Relaxed crystal structures

BaCdBiAs (I4/mmm), relaxed in r2SCAN+rVV10:
{"group": "I4/mmm", "cell": {"a": 4.503, "c": 23.746}, "sites": [["Ba", "4e", 0, 0, 0.1197], ["Cd", "4d", 0, 0.5, 0.25], ["Bi", "4c", 0, 0.5, 0], ["As", "4e", 0, 0, 0.32]]}

AcMgBiAs (I4/mmm), relaxed in r2SCAN+rVV10:
{"group": "I4/mmm", "cell": {"a": 4.438, "c": 22.904}, "sites": [["Ac", "4e", 0, 0, 0.1163], ["Mg", "4d", 0, 0.5, 0.25], ["Bi", "4c", 0, 0.5, 0], ["As", "4e", 0, 0, 0.324]]}

BaMgGeBi (I4/mmm), relaxed in r2SCAN+rVV10:
{"group": "I4/mmm", "cell": {"a": 4.533, "c": 24.051}, "sites": [["Ba", "4e", 0, 0, 0.125], ["Mg", "4d", 0, 0.5, 0.25], ["Bi", "4c", 0, 0.5, 0], ["Ge", "4e", 0, 0, 0.3143]]}

BaAlSiBi (I4/mmm), relaxed in r2SCAN:
{"group": "I4/mmm", "cell": {"a": 4.417, "c": 23.785}, "sites": [["Ba", "4e", 0, 0, 0.1255], ["Al", "4d", 0, 0.5, 0.25], ["Bi", "4c", 0, 0.5, 0], ["Si", "4e", 0, 0, 0.307]]}

SrBi3 (I4/mmm), relaxed in r2SCAN:
{"group": "I4/mmm", "cell": {"a": 4.915, "c": 21.577}, "sites": [["Sr", "4e", 0, 0, 0.1247], ["Bi", "4d", 0, 0.5, 0.25], ["Bi", "4c", 0, 0.5, 0], ["Bi", "4e", 0, 0, 0.3853]]}

CaMgBiAs (I4/mmm), relaxed in r2SCAN+rVV10:
{"group": "I4/mmm", "cell": {"a": 4.378, "c": 21.811}, "sites": [["Ca", "4e", 0, 0, 0.1159], ["Mg", "4d", 0, 0.5, 0.25], ["Bi", "4c", 0, 0.5, 0], ["As", "4e", 0, 0, 0.3216]]}

BaCuBiAs (I4/mmm), relaxed in r2SCAN:
{"group": "I4/mmm", "cell": {"a": 4.405, "c": 22.903}, "sites": [["Ba", "4e", 0, 0, 0.1366], ["Cu", "4d", 0, 0.5, 0.25], ["Bi", "4c", 0, 0.5, 0], ["As", "4e", 0, 0, 0.3027]]}

BaCuBiAs (I4/mmm), relaxed in r2SCAN+rVV10:
{"group": "I4/mmm", "cell": {"a": 4.385, "c": 22.649}, "sites": [["Ba", "4e", 0, 0, 0.1361], ["Cu", "4d", 0, 0.5, 0.25], ["Bi", "4c", 0, 0.5, 0], ["As", "4e", 0, 0, 0.3033]]}

BaCuBiSb (I4/mmm), relaxed in r2SCAN:
{"group": "I4/mmm", "cell": {"a": 4.572, "c": 23.104}, "sites": [["Ba", "4e", 0, 0, 0.1305], ["Cu", "4d", 0, 0.5, 0.25], ["Bi", "4c", 0, 0.5, 0], ["Sb", "4e", 0, 0, 0.307]]}
